Relaxed surfaces of Rb2C2N7B9 (Amm2)

Miller indices refer to the conventional cell with roughly a = 5.7 Å, b = 7.7 Å, c = 13.3 Å. A slab's termination, or an adsorbate's site, needn't be the most stable one. Unless it was free, the lattice is the bulk crystal's, which may come from another functional.

A (100) slab (18 B, 4 C, 14 N and 4 Rb atoms), relaxed in r2SCAN with the first 2 atoms held:
40
Lattice="7.6602 0 0 3.8301 6.6346 0 0 0 27.2691" pbc="T T F"
Rb 7.66 0.366 13.635
Rb 7.66 4.644 13.635
Rb 7.66 4.236 8.235
B 3.83 0.969 10.737
C 7.66 6.099 10.72
B 1.3 0.942 10.751
B 6.361 0.942 10.751
N 2.567 1.702 10.762
N 5.093 1.702 10.762
C 7.66 1.683 10.773
B 2.557 3.149 10.81
B 5.103 3.149 10.81
N 3.83 3.896 10.794
B 3.83 5.371 10.785
B 6.36 5.366 10.8
B 8.961 5.366 10.8
N 5.095 6.091 10.798
N 10.226 6.091 10.798
B 7.66 3.16 10.866
N 6.362 3.896 10.857
N 8.958 3.896 10.857
B 1.305 1.076 16.445
B 6.355 1.076 16.445
B 3.83 1.094 16.479
N 2.566 1.83 16.469
N 5.094 1.83 16.469
C 7.66 1.808 16.453
B 2.549 3.28 16.474
B 5.112 3.28 16.474
B 7.66 3.305 16.501
N 3.83 4.021 16.477
N 6.364 4.023 16.486
N 8.957 4.023 16.486
B 3.83 5.487 16.458
B 6.373 5.485 16.512
B 8.948 5.485 16.512
N 5.094 6.217 16.471
C 7.66 6.233 16.506
N 10.227 6.217 16.471
Rb 7.66 0.424 19.057

A (013) slab (27 B, 6 C, 21 N and 6 Rb atoms), relaxed in r2SCAN with the first 20 atoms held:
60
Lattice="5.6845 0 0 0 13.2683 0 0 0 26.2297" pbc="T T F"
Rb 0 4.312 11.78
N 2.842 1.306 11.852
B 2.842 2.773 11.859
N 2.842 5.749 11.884
B 2.842 7.211 11.867
N 2.842 10.135 11.883
B 2.842 11.606 11.86
Rb 0 13.085 11.906
C 2.842 3.522 13.147
N 2.842 7.944 13.149
B 2.842 9.422 13.143
C 2.842 12.368 13.148
B 2.842 0.595 13.164
B 2.842 5.013 13.152
N 2.842 1.311 14.449
B 2.842 2.772 14.447
N 2.842 5.752 14.419
B 2.842 7.209 14.421
N 2.842 10.137 14.418
B 2.842 11.624 14.436
Rb 0 11.221 7.779
Rb 0 6.532 7.868
N 2.842 7.896 7.949
N 2.842 12.44 7.943
N 2.842 3.396 7.992
B 2.842 9.15 8.346
B 2.842 0.393 8.402
B 2.842 4.659 8.359
B 2.842 2.796 9.297
C 2.842 5.742 9.293
B 2.842 7.235 9.292
C 2.842 10.216 9.285
B 2.842 11.696 9.263
N 2.842 1.333 9.381
N 2.842 3.506 10.578
B 2.842 4.988 10.625
N 2.842 7.948 10.591
B 2.842 9.413 10.632
N 2.842 12.385 10.564
B 2.842 0.562 10.655
B 2.842 0.549 15.643
N 2.842 3.495 15.699
B 2.842 4.967 15.669
N 2.842 7.941 15.684
B 2.842 9.404 15.673
N 2.842 12.377 15.711
N 2.842 1.32 16.9
B 2.842 2.782 16.98
C 2.842 5.727 16.989
B 2.842 7.216 16.994
C 2.842 10.204 16.998
B 2.842 11.686 17.012
B 2.842 0.382 17.878
B 2.842 4.642 17.918
B 2.842 9.136 17.94
N 2.842 3.38 18.283
Rb 0 6.343 18.304
N 2.842 7.882 18.322
N 2.842 12.425 18.324
Rb 0 11.27 18.376

A (100) slab (36 B, 8 C, 28 N and 8 Rb atoms), relaxed in r2SCAN with the first 4 atoms held:
80
Lattice="7.6608 0 0 0.0012 13.2683 0 0 0 27.2691" pbc="T T F"
Rb 0.317 0.183 13.635
Rb 4.022 2.322 13.635
Rb 4.148 6.817 13.635
Rb 0.192 8.956 13.635
Rb 3.777 2.203 8.238
Rb 2.978 8.93 8.255
B 0.221 1.643 10.739
N 0.244 3.12 10.745
C 5.336 3.096 10.736
B 6.639 3.85 10.731
N 6.639 5.308 10.738
B 5.351 6.027 10.743
C 1.512 0.887 10.774
N 6.613 0.869 10.784
B 5.354 1.603 10.803
N 2.779 3.118 10.847
B 1.5 3.835 10.795
B 4.05 3.854 10.804
N 1.51 5.311 10.778
N 4.043 5.313 10.798
B 0.226 6.046 10.77
B 2.786 6.042 10.794
N 0.246 7.504 10.798
N 2.779 7.504 10.842
C 5.343 7.522 10.774
B 1.506 8.236 10.826
B 6.634 8.269 10.761
C 1.517 9.731 10.797
N 4.079 9.754 10.849
N 6.614 9.753 10.794
B 0.22 10.484 10.762
B 5.35 10.469 10.818
N 0.219 11.945 10.777
N 2.815 11.945 10.819
N 5.347 11.945 10.801
B 1.519 12.66 10.764
B 4.066 12.676 10.834
B 6.626 12.681 10.767
N 4.08 0.871 10.856
B 2.791 1.626 10.859
B 4.065 8.269 10.851
B 2.809 10.488 10.864
N 6.609 0.869 16.427
B 0.234 1.635 16.418
B 5.335 1.602 16.443
N 0.248 3.12 16.42
B 6.639 3.854 16.405
N 6.645 5.31 16.45
B 0.235 6.042 16.435
N 0.25 7.505 16.413
B 6.622 8.26 16.41
N 6.61 9.752 16.422
C 1.512 0.888 16.495
N 4.075 0.87 16.471
B 2.803 1.635 16.508
N 2.783 3.119 16.475
C 5.347 3.096 16.472
B 1.519 3.835 16.451
B 4.05 3.85 16.507
N 1.516 5.311 16.468
N 4.049 5.311 16.492
B 2.795 6.047 16.502
B 5.349 6.026 16.505
N 2.783 7.503 16.485
C 5.343 7.521 16.495
B 1.524 8.237 16.466
B 4.052 8.277 16.53
C 1.507 9.73 16.533
N 4.075 9.754 16.524
B 0.221 10.488 16.465
B 2.809 10.484 16.538
B 5.331 10.469 16.474
N 0.214 11.947 16.471
N 2.809 11.943 16.531
N 5.341 11.945 16.491
B 1.521 12.661 16.526
B 4.057 12.68 16.5
B 6.617 12.676 16.475
Rb 6.807 2.296 19.014
Rb 7.608 8.837 19.031

A (113) slab (36 B, 8 C, 28 N and 8 Rb atoms), relaxed in r2SCAN with the first 28 atoms held:
80
Lattice="9.539 0 0 0.3118 9.5344 0 0 0 27.5834" pbc="T T F"
B 5.483 1.428 12.197
N 4.458 2.492 12.202
B 2.421 4.599 12.205
C 1.382 5.668 12.201
B 8.892 7.778 12.214
C 7.845 8.847 12.201
Rb 9.227 2.931 12.655
Rb 6.151 6.21 12.759
B 7.533 0.348 13.269
N 6.492 1.409 13.254
B 4.458 3.514 13.257
N 3.443 4.561 13.255
B 1.382 6.712 13.278
N 0.367 7.763 13.28
N 8.575 0.299 14.33
B 6.495 2.428 14.308
N 5.472 3.479 14.303
B 3.411 5.615 14.31
N 2.397 6.681 14.328
B 0.357 8.776 14.315
B 8.572 1.32 15.381
C 7.533 2.39 15.377
B 5.504 4.5 15.391
C 4.458 5.568 15.377
B 2.407 7.684 15.374
N 1.382 8.748 15.379
Rb 6.151 9.187 15.832
Rb 2.764 2.931 15.936
N 8.843 3.837 7.895
B 0.265 3.004 8.245
N 5.56 6.496 8.219
B 6.725 5.965 8.418
N 1.865 0.075 8.465
Rb 2.871 5.717 8.481
B 3.264 8.92 8.71
Rb 8.612 0.126 8.814
B 8.905 4.75 8.987
C 1.283 2.49 9.102
N 7.907 5.819 9.087
B 5.595 7.614 9.21
B 2.159 1.277 9.255
C 4.485 8.586 9.359
B 1.35 3.6 10.134
N 0.364 4.711 10.069
N 6.754 7.778 10.148
B 7.857 6.835 10.159
B 4.279 0.278 10.286
N 3.275 1.348 10.261
B 0.372 5.728 11.122
N 5.422 0.381 11.195
B 3.373 2.455 11.186
N 2.393 3.539 11.183
N 8.879 6.77 11.15
B 6.76 8.866 11.168
B 7.548 3.438 16.43
N 6.528 4.483 16.427
B 4.461 6.61 16.443
N 3.429 7.676 16.443
B 1.058 0.209 16.459
N 0.051 1.268 16.451
B 6.533 5.536 17.374
N 2.095 0.205 17.505
B 9.546 2.308 17.492
N 8.567 3.416 17.486
N 5.552 6.606 17.475
B 3.451 8.715 17.46
N 7.658 5.555 18.347
B 8.676 4.514 18.444
B 5.691 7.69 18.482
C 4.599 8.702 18.5
B 2.122 1.234 18.622
C 1.011 2.238 18.634
B 7.489 6.709 19.043
Rb 2.599 6.257 19.204
B 3.931 0.315 19.279
B 0.747 3.465 19.304
N 6.905 7.831 19.349
Rb 7.353 1.089 19.39
N 9.687 4.635 19.47
N 3.208 1.353 19.593

A (120) slab (36 B, 8 C, 28 N and 8 Rb atoms), relaxed in r2SCAN with the first 26 atoms held:
80
Lattice="9.5395 0 0 -0.3108 9.5344 0 0 0 28.6055" pbc="T T F"
B 0.601 0.933 12.715
N 2.635 3.035 12.715
B 3.657 4.09 12.715
C 5.71 6.211 12.715
B 6.745 7.28 12.715
C 8.786 9.389 12.715
N 1.618 0.968 13.763
B 2.63 2.004 13.773
N 4.67 4.121 13.762
B 5.723 5.177 13.795
N 7.772 7.299 13.79
B 8.79 8.354 13.787
Rb 6.305 0.36 14.303
Rb 3.019 6.82 14.303
N 3.654 2.052 14.816
B 4.675 3.103 14.818
N 6.755 5.229 14.843
B 7.757 6.275 14.832
N 0.268 8.382 14.843
B 1.289 9.469 14.81
B 3.668 1.025 15.891
C 5.71 3.133 15.891
B 6.753 4.211 15.891
N 8.787 6.313 15.891
B 0.269 7.369 15.891
C 2.323 9.49 15.891
N 0.926 4.709 8.184
Rb 4.099 3.509 8.428
B 1.656 5.68 8.664
N 6.665 2.074 8.782
N 3.3 8.632 8.832
B 7.852 2.664 8.873
B 4.389 9.258 9.156
B 0.739 3.864 9.349
C 9.121 2.913 9.48
Rb 0.541 8.841 9.486
C 2.518 6.276 9.642
B 3.473 7.427 9.71
B 6.839 1.03 9.76
N 5.529 9.5 9.859
N 1.685 3.954 10.541
B 9.076 1.915 10.631
N 7.968 0.931 10.686
B 2.58 5.12 10.658
N 4.566 7.335 10.708
B 5.602 8.343 10.795
N 0.615 1.945 11.643
B 1.652 2.967 11.617
N 3.6 5.144 11.699
B 4.634 6.209 11.673
N 6.694 8.348 11.711
B 7.715 9.401 11.691
Rb 8.378 4.717 11.944
Rb 1.05 2.573 16.654
N 4.738 1.008 16.894
B 5.757 2.062 16.914
N 1.326 7.346 16.906
B 2.357 8.413 16.931
N 7.766 4.258 16.962
B 8.753 5.328 16.988
B 4.459 9.449 17.808
N 6.824 2.039 17.918
B 1.337 6.323 17.945
N 3.486 8.381 17.895
B 7.771 3.178 17.973
N 0.199 5.392 18.062
N 5.619 9.412 18.742
B 6.961 0.912 18.842
B 3.615 7.291 18.891
C 2.495 6.298 18.96
C 8.768 3.254 19.124
Rb 5.117 4.399 19.118
B 0.141 4.442 19.254
B 5.416 8.265 19.443
B 8.561 1.978 19.73
N 8.011 0.772 19.82
N 4.825 7.156 19.767
B 1.928 5.418 19.938
Rb 9.218 7.789 20.177
N 0.98 4.657 20.42
